Relaxed structures from a DFT study of interstitial N at the 1/2⟨110⟩ edge dislocation in Cu (Fm-3m)

They can include metastable forms and reference structures, such as a clean host or a free molecule. Learned potentials proposed many of the starting structures, and made any amorphous part.

The defect in the dipole's cell (Cu744N), relaxed in PBEsol with the first 498 atoms held:
745
Lattice="39.2928 0 0 0.0652 24.6673 2.1821 0 0 8.7284" pbc="T T T"
Cu 5.089 1.185 0.643
Cu 7.713 1.241 0.63
Cu 12.999 1.242 0.629
Cu 15.63 1.194 0.639
Cu 10.354 1.254 0.627
Cu 18.799 7.198 0.646
Cu 26.096 0.787 0.714
Cu 28.706 0.751 0.716
Cu 23.487 0.863 0.704
Cu 20.872 0.974 0.684
Cu 18.251 1.096 0.66
Cu 4.413 7.314 0.707
Cu 16.393 7.328 0.745
Cu 6.801 7.376 0.841
Cu 14.007 7.36 0.882
Cu 9.194 7.347 0.952
Cu 11.606 7.337 0.968
Cu 11.69 3.262 1.247
Cu 19.637 3.057 1.338
Cu 3.714 3.163 1.313
Cu 6.355 3.248 1.277
Cu 14.358 3.248 1.267
Cu 17.007 3.177 1.303
Cu 9.016 3.266 1.251
Cu 25.071 9.005 1.345
Cu 27.552 8.967 1.328
Cu 30.038 8.955 1.322
Cu 32.524 8.962 1.328
Cu 27.433 2.8 1.384
Cu 30.016 2.782 1.385
Cu 22.25 2.94 1.364
Cu 24.846 2.852 1.379
Cu 22.6 9.085 1.366
Cu 20.147 9.207 1.397
Cu 3.089 9.328 1.43
Cu 17.708 9.346 1.448
Cu 25.18 15.216 1.362
Cu 22.742 15.31 1.433
Cu 5.526 9.432 1.498
Cu 15.269 9.433 1.52
Cu 20.303 15.45 1.482
Cu 15.375 15.643 1.532
Cu 17.848 15.568 1.511
Cu 7.921 15.679 1.546
Cu 12.893 15.679 1.548
Cu 10.399 9.442 1.607
Cu 12.832 9.444 1.587
Cu 7.966 9.455 1.571
Cu 10.407 15.689 1.554
Cu 10.356 5.27 1.825
Cu 13.034 5.269 1.841
Cu 4.961 5.233 1.935
Cu 15.742 5.24 1.909
Cu 7.671 5.276 1.856
Cu 21.044 5.02 2.031
Cu 38.989 5.01 2.039
Cu 2.3 5.124 2.001
Cu 18.425 5.138 1.986
Cu 26.448 17.282 2.005
Cu 28.745 4.833 2.072
Cu 31.298 4.831 2.073
Cu 23.625 4.925 2.056
Cu 26.189 4.862 2.068
Cu 33.853 4.858 2.071
Cu 36.414 4.918 2.061
Cu 28.811 11.034 2.053
Cu 23.883 11.112 2.106
Cu 26.346 11.054 2.075
Cu 21.429 11.22 2.137
Cu 24.061 17.325 2.143
Cu 18.982 11.357 2.171
Cu 6.72 11.522 2.248
Cu 16.533 11.468 2.212
Cu 21.652 17.459 2.234
Cu 27.432 23.404 2.246
Cu 24.803 23.457 2.235
Cu 22.181 23.559 2.213
Cu 19.561 23.681 2.189
Cu 16.947 23.789 2.17
Cu 6.506 23.856 2.16
Cu 9.114 23.892 2.158
Cu 11.727 23.894 2.159
Cu 14.338 23.862 2.16
Cu 9.175 11.532 2.286
Cu 11.625 11.528 2.291
Cu 14.078 11.518 2.26
Cu 19.193 17.585 2.266
Cu 14.188 17.732 2.275
Cu 16.699 17.677 2.273
Cu 9.154 17.755 2.276
Cu 11.671 17.755 2.277
Cu 6.399 1.22 2.817
Cu 14.316 1.224 2.814
Cu 16.941 1.15 2.831
Cu 9.031 1.251 2.81
Cu 11.678 1.251 2.809
Cu 24.998 6.94 2.784
Cu 27.512 6.899 2.781
Cu 30.03 6.886 2.78
Cu 32.547 6.896 2.782
Cu 35.064 6.934 2.784
Cu 22.495 7.017 2.787
Cu 37.572 7.008 2.784
Cu 0.765 7.115 2.794
Cu 20.02 7.13 2.805
Cu 3.209 7.248 2.841
Cu 25.143 13.148 2.826
Cu 27.597 13.119 2.782
Cu 24.791 0.82 2.893
Cu 27.4 0.765 2.898
Cu 22.18 0.915 2.877
Cu 19.562 1.036 2.854
Cu 17.591 7.269 2.869
Cu 22.69 13.235 2.871
Cu 20.244 13.369 2.907
Cu 17.794 13.494 2.938
Cu 5.608 7.36 2.953
Cu 15.2 7.36 2.996
Cu 7.936 13.607 2.993
Cu 10.403 13.612 3.007
Cu 12.869 13.604 2.997
Cu 15.334 13.572 2.97
Cu 20.692 19.578 3.042
Cu 18.099 19.684 3.009
Cu 7.864 19.8 2.985
Cu 10.417 19.815 2.985
Cu 12.971 19.803 2.987
Cu 15.529 19.76 2.993
Cu 12.81 7.347 3.118
Cu 7.995 7.365 3.088
Cu 23.334 19.458 3.099
Cu 10.399 7.336 3.155
Cu 26.039 19.384 3.182
Cu 7.683 3.263 3.444
Cu 10.353 3.264 3.428
Cu 13.026 3.259 3.437
Cu 20.946 2.996 3.534
Cu 2.4 3.104 3.512
Cu 18.324 3.12 3.504
Cu 5.032 3.214 3.477
Cu 15.685 3.222 3.467
Cu 23.833 9.04 3.537
Cu 26.311 8.982 3.518
Cu 28.795 8.958 3.506
Cu 31.281 8.956 3.506
Cu 33.767 8.975 3.517
Cu 26.4 15.2 3.506
Cu 26.14 2.821 3.565
Cu 28.725 2.787 3.567
Cu 31.308 2.786 3.568
Cu 23.549 2.892 3.555
Cu 21.371 9.142 3.562
Cu 1.87 9.259 3.587
Cu 18.926 9.278 3.602
Cu 4.307 9.389 3.643
Cu 23.96 15.253 3.582
Cu 21.523 15.38 3.643
Cu 14.05 9.445 3.74
Cu 16.489 9.4 3.664
Cu 6.747 9.452 3.719
Cu 19.077 15.513 3.68
Cu 16.613 15.611 3.704
Cu 9.164 15.687 3.733
Cu 11.65 15.686 3.735
Cu 14.135 15.665 3.723
Cu 22.108 21.536 3.732
Cu 19.487 21.659 3.703
Cu 14.296 21.827 3.674
Cu 16.885 21.76 3.683
Cu 9.128 21.856 3.671
Cu 11.711 21.858 3.672
Cu 9.183 9.448 3.778
Cu 11.615 9.441 3.786
Cu 24.745 21.429 3.769
Cu 9.018 5.274 4.016
Cu 11.693 5.269 4.009
Cu 17.093 5.196 4.133
Cu 6.315 5.265 4.074
Cu 14.385 5.262 4.051
Cu 24.909 4.889 4.246
Cu 35.132 4.884 4.25
Cu 22.338 4.968 4.228
Cu 37.699 4.961 4.234
Cu 0.993 5.065 4.204
Cu 19.741 5.077 4.194
Cu 3.622 5.183 4.154
Cu 27.579 11.041 4.244
Cu 30.044 11.031 4.232
Cu 27.468 4.844 4.253
Cu 30.021 4.828 4.255
Cu 32.575 4.841 4.255
Cu 25.114 11.077 4.273
Cu 22.654 11.16 4.304
Cu 20.205 11.288 4.336
Cu 25.255 17.287 4.257
Cu 15.642 23.831 4.346
Cu 7.809 23.879 4.34
Cu 10.42 23.897 4.341
Cu 13.033 23.882 4.341
Cu 17.758 11.419 4.373
Cu 5.492 11.499 4.407
Cu 15.305 11.501 4.418
Cu 22.862 17.388 4.38
Cu 20.428 17.526 4.438
Cu 26.115 23.425 4.424
Cu 23.492 23.503 4.407
Cu 20.87 23.62 4.383
Cu 18.253 23.739 4.361
Cu 7.948 11.531 4.452
Cu 10.4 11.53 4.475
Cu 12.851 11.526 4.461
Cu 17.949 17.636 4.453
Cu 7.895 17.745 4.457
Cu 12.93 17.747 4.459
Cu 15.445 17.709 4.456
Cu 10.413 17.758 4.459
Cu 20.872 0.974 5.048
Cu 18.251 1.096 5.024
Cu 5.089 1.185 5.007
Cu 7.713 1.241 4.994
Cu 12.999 1.242 4.993
Cu 15.63 1.194 5.003
Cu 10.354 1.254 4.991
Cu 26.254 6.915 4.964
Cu 28.771 6.889 4.962
Cu 31.288 6.888 4.963
Cu 33.806 6.911 4.966
Cu 23.744 6.974 4.967
Cu 36.32 6.966 4.966
Cu 21.253 7.069 4.975
Cu 38.819 7.058 4.969
Cu 1.993 7.179 4.992
Cu 18.799 7.198 5.011
Cu 26.37 13.128 4.984
Cu 23.916 13.183 5.031
Cu 26.096 0.787 5.079
Cu 28.706 0.751 5.08
Cu 23.487 0.863 5.068
Cu 4.413 7.314 5.071
Cu 16.393 7.328 5.109
Cu 21.467 13.3 5.072
Cu 19.02 13.436 5.105
Cu 16.565 13.54 5.136
Cu 6.801 7.376 5.206
Cu 14.007 7.36 5.246
Cu 6.703 13.594 5.162
Cu 9.17 13.612 5.185
Cu 11.636 13.61 5.187
Cu 14.101 13.593 5.167
Cu 22.005 19.517 5.248
Cu 19.391 19.634 5.205
Cu 16.812 19.727 5.182
Cu 9.141 19.811 5.166
Cu 11.694 19.812 5.167
Cu 14.249 19.785 5.171
Cu 9.194 7.347 5.316
Cu 11.606 7.337 5.332
Cu 24.681 19.411 5.322
Cu 6.355 3.248 5.641
Cu 14.358 3.248 5.632
Cu 9.016 3.266 5.615
Cu 11.69 3.262 5.612
Cu 27.433 2.8 5.749
Cu 22.25 2.94 5.728
Cu 24.846 2.852 5.743
Cu 19.637 3.057 5.702
Cu 3.714 3.163 5.677
Cu 17.007 3.177 5.668
Cu 25.071 9.005 5.709
Cu 27.552 8.967 5.693
Cu 30.038 8.955 5.686
Cu 32.524 8.962 5.692
Cu 22.6 9.085 5.73
Cu 25.18 15.216 5.727
Cu 30.016 2.782 5.75
Cu 20.147 9.207 5.761
Cu 3.089 9.328 5.794
Cu 17.708 9.346 5.812
Cu 22.742 15.31 5.798
Cu 20.303 15.45 5.846
Cu 5.526 9.432 5.862
Cu 15.269 9.433 5.884
Cu 7.966 9.455 5.936
Cu 15.375 15.643 5.896
Cu 17.848 15.568 5.875
Cu 7.921 15.679 5.91
Cu 10.407 15.689 5.918
Cu 12.893 15.679 5.912
Cu 23.424 21.477 5.933
Cu 20.795 21.598 5.898
Cu 18.184 21.713 5.874
Cu 7.837 21.843 5.854
Cu 13.003 21.847 5.855
Cu 15.589 21.798 5.86
Cu 10.42 21.861 5.854
Cu 10.399 9.442 5.971
Cu 12.832 9.444 5.951
Cu 26.071 21.399 5.969
Cu 7.671 5.276 6.22
Cu 10.356 5.27 6.189
Cu 13.034 5.268 6.205
Cu 18.425 5.138 6.35
Cu 4.961 5.233 6.299
Cu 15.742 5.24 6.273
Cu 28.745 4.833 6.436
Cu 31.298 4.831 6.437
Cu 23.625 4.925 6.421
Cu 26.189 4.862 6.432
Cu 33.853 4.858 6.435
Cu 36.414 4.918 6.425
Cu 21.044 5.02 6.395
Cu 38.989 5.01 6.403
Cu 2.3 5.124 6.365
Cu 28.811 11.034 6.417
Cu 26.346 11.054 6.439
Cu 26.448 17.282 6.369
Cu 23.883 11.112 6.471
Cu 21.429 11.22 6.501
Cu 18.982 11.357 6.535
Cu 24.061 17.325 6.507
Cu 16.947 23.789 6.534
Cu 6.506 23.856 6.524
Cu 9.114 23.892 6.523
Cu 11.727 23.894 6.523
Cu 14.338 23.862 6.525
Cu 6.72 11.522 6.612
Cu 9.175 11.532 6.65
Cu 14.078 11.518 6.624
Cu 16.533 11.468 6.577
Cu 21.652 17.459 6.599
Cu 19.193 17.585 6.631
Cu 14.188 17.732 6.639
Cu 16.699 17.677 6.637
Cu 9.154 17.755 6.641
Cu 11.671 17.755 6.642
Cu 27.432 23.404 6.61
Cu 24.803 23.457 6.599
Cu 22.181 23.559 6.577
Cu 19.561 23.681 6.553
Cu 11.625 11.528 6.655
Cu 24.998 6.94 7.148
Cu 27.512 6.899 7.145
Cu 30.03 6.886 7.144
Cu 32.547 6.896 7.146
Cu 35.064 6.934 7.148
Cu 37.572 7.008 7.148
Cu 27.597 13.119 7.146
Cu 22.18 0.915 7.241
Cu 19.562 1.036 7.218
Cu 6.399 1.22 7.181
Cu 14.316 1.224 7.178
Cu 16.941 1.15 7.195
Cu 9.031 1.251 7.173
Cu 11.678 1.251 7.173
Cu 22.495 7.017 7.151
Cu 0.765 7.115 7.157
Cu 20.02 7.13 7.168
Cu 3.209 7.248 7.204
Cu 17.591 7.269 7.233
Cu 25.143 13.148 7.19
Cu 22.69 13.235 7.235
Cu 24.791 0.82 7.256
Cu 27.4 0.765 7.262
Cu 5.608 7.36 7.316
Cu 20.244 13.369 7.271
Cu 17.794 13.494 7.303
Cu 15.334 13.572 7.334
Cu 7.864 19.8 7.349
Cu 10.417 19.815 7.349
Cu 15.2 7.36 7.36
Cu 7.936 13.607 7.357
Cu 10.403 13.612 7.371
Cu 12.869 13.604 7.362
Cu 20.692 19.578 7.406
Cu 18.099 19.684 7.374
Cu 12.971 19.803 7.351
Cu 15.529 19.76 7.357
Cu 10.399 7.336 7.519
Cu 12.809 7.347 7.482
Cu 7.995 7.365 7.452
Cu 26.039 19.384 7.546
Cu 23.334 19.458 7.463
Cu 5.032 3.214 7.841
Cu 15.685 3.222 7.83
Cu 7.683 3.263 7.808
Cu 10.353 3.264 7.792
Cu 13.026 3.259 7.801
Cu 26.14 2.821 7.929
Cu 28.725 2.787 7.931
Cu 31.308 2.786 7.932
Cu 23.549 2.892 7.919
Cu 20.946 2.996 7.898
Cu 2.4 3.104 7.875
Cu 18.324 3.12 7.868
Cu 23.833 9.04 7.901
Cu 26.311 8.982 7.882
Cu 28.795 8.958 7.869
Cu 31.281 8.956 7.869
Cu 33.767 8.975 7.881
Cu 21.371 9.142 7.926
Cu 26.4 15.2 7.871
Cu 23.96 15.253 7.947
Cu 1.87 9.259 7.951
Cu 18.926 9.278 7.965
Cu 4.307 9.389 8.007
Cu 16.489 9.4 8.028
Cu 21.523 15.379 8.007
Cu 19.077 15.513 8.045
Cu 14.296 21.827 8.038
Cu 16.885 21.76 8.048
Cu 9.128 21.856 8.036
Cu 11.711 21.858 8.036
Cu 9.183 9.448 8.142
Cu 14.05 9.445 8.104
Cu 6.747 9.452 8.083
Cu 16.613 15.611 8.069
Cu 9.164 15.687 8.098
Cu 11.65 15.686 8.099
Cu 14.135 15.665 8.088
Cu 24.745 21.429 8.134
Cu 22.108 21.536 8.097
Cu 19.487 21.659 8.067
Cu 11.615 9.441 8.15
Cu 6.315 5.265 8.438
Cu 9.018 5.274 8.38
Cu 11.693 5.269 8.373
Cu 14.385 5.262 8.414
Cu 3.622 5.183 8.518
Cu 17.093 5.196 8.497
Cu 27.468 4.844 8.616
Cu 30.021 4.828 8.618
Cu 32.575 4.841 8.619
Cu 24.909 4.889 8.609
Cu 35.132 4.884 8.613
Cu 22.338 4.968 8.592
Cu 37.699 4.961 8.597
Cu 0.993 5.065 8.568
Cu 19.741 5.077 8.558
Cu 27.579 11.041 8.608
Cu 30.044 11.031 8.596
Cu 25.114 11.077 8.637
Cu 25.255 17.287 8.622
Cu 22.654 11.16 8.668
Cu 20.205 11.288 8.699
Cu 17.758 11.419 8.737
Cu 22.862 17.388 8.744
Cu 20.87 23.62 8.748
Cu 18.253 23.739 8.725
Cu 15.642 23.831 8.711
Cu 7.809 23.879 8.705
Cu 10.42 23.897 8.706
Cu 13.033 23.882 8.706
Cu 5.492 11.499 8.771
Cu 7.948 11.531 8.816
Cu 10.4 11.53 8.839
Cu 12.851 11.526 8.825
Cu 15.305 11.501 8.782
Cu 20.428 17.526 8.803
Cu 17.949 17.636 8.818
Cu 7.895 17.745 8.822
Cu 12.93 17.747 8.823
Cu 15.445 17.709 8.821
Cu 10.413 17.758 8.824
Cu 26.115 23.425 8.789
Cu 23.492 23.503 8.771
Cu 26.254 6.915 9.328
Cu 28.771 6.889 9.326
Cu 31.288 6.888 9.327
Cu 33.806 6.911 9.329
Cu 23.744 6.974 9.331
Cu 36.32 6.966 9.33
Cu 21.253 7.069 9.338
Cu 38.819 7.058 9.332
Cu 26.37 13.128 9.349
Cu 1.993 7.179 9.356
Cu 23.916 13.183 9.396
Cu 21.467 13.3 9.436
Cu 19.02 13.436 9.47
Cu 16.565 13.54 9.501
Cu 6.703 13.594 9.527
Cu 9.17 13.612 9.549
Cu 14.101 13.593 9.532
Cu 16.812 19.727 9.546
Cu 9.141 19.811 9.531
Cu 11.694 19.812 9.532
Cu 14.249 19.785 9.536
Cu 11.636 13.61 9.552
Cu 22.005 19.517 9.613
Cu 19.391 19.634 9.57
Cu 24.681 19.411 9.687
Cu 18.184 21.713 10.239
Cu 7.837 21.843 10.218
Cu 13.003 21.847 10.22
Cu 15.589 21.798 10.224
Cu 10.42 21.861 10.219
Cu 26.071 21.399 10.334
Cu 23.424 21.477 10.297
Cu 20.795 21.598 10.263
Cu 31.316 0.755 0.718
Cu 33.929 0.783 0.713
Cu 36.531 0.856 0.699
Cu 39.141 0.967 0.678
Cu 2.474 1.092 0.665
Cu 1.087 3.044 1.343
Cu 35.008 8.991 1.344
Cu 32.6 2.797 1.385
Cu 35.184 2.847 1.38
Cu 37.774 2.934 1.363
Cu 37.484 9.068 1.361
Cu 0.649 9.187 1.385
Cu 34.9 15.15 1.369
Cu 37.364 15.249 1.444
Cu 0.511 15.443 1.485
Cu 2.969 15.559 1.508
Cu 5.44 15.639 1.527
Cu 28.838 17.305 1.916
Cu 31.242 17.3 1.927
Cu 33.625 17.269 2.024
Cu 31.277 11.033 2.054
Cu 33.742 11.038 2.076
Cu 36.21 11.085 2.108
Cu 38.667 11.197 2.133
Cu 1.819 11.341 2.163
Cu 4.266 11.461 2.202
Cu 35.986 17.144 2.215
Cu 38.474 17.453 2.248
Cu 32.703 23.411 2.25
Cu 35.34 23.446 2.227
Cu 37.96 23.552 2.201
Cu 1.305 23.693 2.189
Cu 3.909 23.787 2.172
Cu 1.636 17.581 2.262
Cu 4.132 17.669 2.267
Cu 6.641 17.728 2.271
Cu 30.066 23.397 2.253
Cu 3.782 1.141 2.836
Cu 30.048 13.114 2.764
Cu 32.501 13.116 2.783
Cu 34.953 13.112 2.836
Cu 30.009 0.751 2.9
Cu 32.622 0.766 2.899
Cu 35.23 0.816 2.89
Cu 37.836 0.911 2.868
Cu 1.159 1.026 2.852
Cu 37.41 13.2 2.878
Cu 0.561 13.355 2.906
Cu 3.01 13.485 2.933
Cu 5.47 13.57 2.964
Cu 0.193 19.594 3.038
Cu 2.763 19.68 2.997
Cu 5.317 19.755 2.987
Cu 28.724 19.375 3.23
Cu 31.378 19.374 3.238
Cu 34.014 19.378 3.239
Cu 36.712 19.462 3.204
Cu 39.076 2.987 3.535
Cu 36.248 9.024 3.536
Cu 28.834 15.201 3.456
Cu 31.267 15.201 3.458
Cu 33.705 15.197 3.513
Cu 33.892 2.818 3.566
Cu 36.478 2.884 3.557
Cu 38.715 9.125 3.554
Cu 36.138 15.187 3.625
Cu 38.581 15.367 3.648
Cu 1.737 15.504 3.678
Cu 4.2 15.605 3.699
Cu 6.679 15.664 3.718
Cu 38.033 21.532 3.716
Cu 1.378 21.666 3.695
Cu 3.969 21.757 3.684
Cu 6.55 21.824 3.674
Cu 27.397 21.387 3.803
Cu 30.058 21.386 3.82
Cu 32.708 21.397 3.813
Cu 35.359 21.436 3.774
Cu 27.64 17.293 4.133
Cu 30.045 17.307 4.091
Cu 32.51 11.037 4.245
Cu 32.451 17.291 4.152
Cu 34.977 11.057 4.277
Cu 37.439 11.139 4.305
Cu 0.596 11.271 4.329
Cu 34.836 17.271 4.308
Cu 5.208 23.826 4.348
Cu 3.041 11.406 4.363
Cu 37.248 17.351 4.42
Cu 0.399 17.519 4.436
Cu 2.886 17.626 4.445
Cu 5.388 17.703 4.449
Cu 28.746 23.398 4.433
Cu 31.385 23.402 4.437
Cu 34.02 23.428 4.425
Cu 36.648 23.497 4.396
Cu 39.273 23.617 4.368
Cu 2.603 23.735 4.363
Cu 39.143 0.969 5.042
Cu 2.469 1.084 5.025
Cu 28.822 13.115 4.95
Cu 31.271 13.111 4.95
Cu 33.728 13.12 4.986
Cu 36.182 13.151 5.049
Cu 31.317 0.752 5.082
Cu 33.929 0.782 5.077
Cu 36.532 0.853 5.066
Cu 38.632 13.284 5.074
Cu 1.785 13.423 5.1
Cu 4.24 13.532 5.131
Cu 38.144 19.508 5.238
Cu 1.476 19.627 5.178
Cu 4.04 19.719 5.171
Cu 6.592 19.781 5.167
Cu 27.385 19.376 5.394
Cu 30.053 19.374 5.42
Cu 32.714 19.37 5.42
Cu 35.418 19.407 5.361
Cu 30.049 15.201 5.631
Cu 32.6 2.797 5.749
Cu 35.184 2.846 5.744
Cu 37.774 2.933 5.728
Cu 1.089 3.046 5.706
Cu 35.008 8.993 5.709
Cu 37.484 9.069 5.725
Cu 0.649 9.188 5.749
Cu 27.617 15.198 5.657
Cu 32.482 15.191 5.66
Cu 34.92 15.195 5.752
Cu 37.364 15.285 5.816
Cu 0.514 15.436 5.847
Cu 2.968 15.558 5.871
Cu 5.44 15.638 5.89
Cu 36.714 21.469 5.91
Cu 0.063 21.599 5.867
Cu 2.669 21.707 5.87
Cu 5.257 21.793 5.859
Cu 28.728 21.384 5.996
Cu 31.389 21.385 6.001
Cu 34.046 21.399 5.974
Cu 28.842 17.303 6.281
Cu 31.251 17.299 6.29
Cu 31.275 11.03 6.416
Cu 33.744 11.045 6.439
Cu 33.646 17.267 6.399
Cu 36.209 11.088 6.475
Cu 38.666 11.201 6.497
Cu 1.819 11.34 6.526
Cu 36.042 17.312 6.53
Cu 1.288 23.673 6.546
Cu 3.904 23.782 6.536
Cu 4.266 11.46 6.566
Cu 38.469 17.449 6.601
Cu 1.647 17.572 6.615
Cu 4.139 17.666 6.628
Cu 6.643 17.727 6.635
Cu 30.068 23.395 6.618
Cu 32.709 23.405 6.614
Cu 35.34 23.447 6.59
Cu 37.964 23.56 6.554
Cu 30.045 13.112 7.127
Cu 32.495 13.107 7.145
Cu 37.835 0.91 7.237
Cu 1.162 1.032 7.217
Cu 3.78 1.14 7.197
Cu 34.954 13.126 7.199
Cu 37.41 13.21 7.241
Cu 30.012 0.748 7.263
Cu 32.623 0.764 7.262
Cu 35.229 0.813 7.255
Cu 0.563 13.352 7.268
Cu 3.011 13.483 7.298
Cu 5.471 13.568 7.328
Cu 0.211 19.577 7.338
Cu 5.319 19.753 7.349
Cu 36.82 19.468 7.435
Cu 2.767 19.674 7.353
Cu 28.722 19.375 7.594
Cu 31.381 19.371 7.599
Cu 34.071 19.373 7.555
Cu 28.832 15.201 7.82
Cu 31.26 15.195 7.82
Cu 33.891 2.818 7.93
Cu 36.477 2.885 7.92
Cu 39.075 2.988 7.9
Cu 36.248 9.024 7.9
Cu 38.716 9.124 7.917
Cu 33.692 15.173 7.88
Cu 36.143 15.224 7.962
Cu 38.587 15.361 8.012
Cu 1.74 15.5 8.044
Cu 38.052 21.563 8.049
Cu 3.964 21.753 8.045
Cu 6.548 21.823 8.037
Cu 4.203 15.602 8.063
Cu 6.681 15.663 8.083
Cu 35.388 21.414 8.124
Cu 1.37 21.656 8.055
Cu 27.397 21.388 8.168
Cu 30.06 21.384 8.182
Cu 32.723 21.383 8.169
Cu 27.64 17.293 8.496
Cu 30.045 17.307 8.454
Cu 32.446 17.285 8.514
Cu 32.507 11.029 8.607
Cu 34.976 11.056 8.638
Cu 34.827 17.238 8.63
Cu 37.441 11.136 8.667
Cu 0.598 11.269 8.692
Cu 3.042 11.406 8.728
Cu 37.259 17.35 8.725
Cu 39.278 23.629 8.736
Cu 2.597 23.732 8.723
Cu 5.205 23.824 8.71
Cu 0.431 17.516 8.782
Cu 2.894 17.625 8.808
Cu 5.389 17.702 8.814
Cu 28.748 23.397 8.797
Cu 31.392 23.395 8.798
Cu 34.028 23.42 8.784
Cu 36.65 23.493 8.761
Cu 28.822 13.115 9.315
Cu 31.269 13.11 9.314
Cu 33.718 13.099 9.35
Cu 36.182 13.146 9.401
Cu 38.636 13.273 9.436
Cu 1.786 13.425 9.467
Cu 4.24 13.532 9.495
Cu 1.522 19.639 9.548
Cu 38.349 19.605 9.491
Cu 4.052 19.721 9.535
Cu 6.595 19.781 9.531
Cu 35.288 19.403 9.726
Cu 27.386 19.376 9.758
Cu 30.055 19.376 9.782
Cu 32.708 19.376 9.769
Cu 27.616 15.198 10.022
Cu 30.046 15.202 9.997
Cu 32.471 15.186 10.023
N 36.972 18.583 10.23
Cu 2.686 21.719 10.237
Cu 5.262 21.795 10.223
Cu 34.034 21.411 10.343
Cu 36.719 21.469 10.276
Cu 0.098 21.64 10.258
Cu 28.727 21.384 10.36
Cu 31.384 21.389 10.363
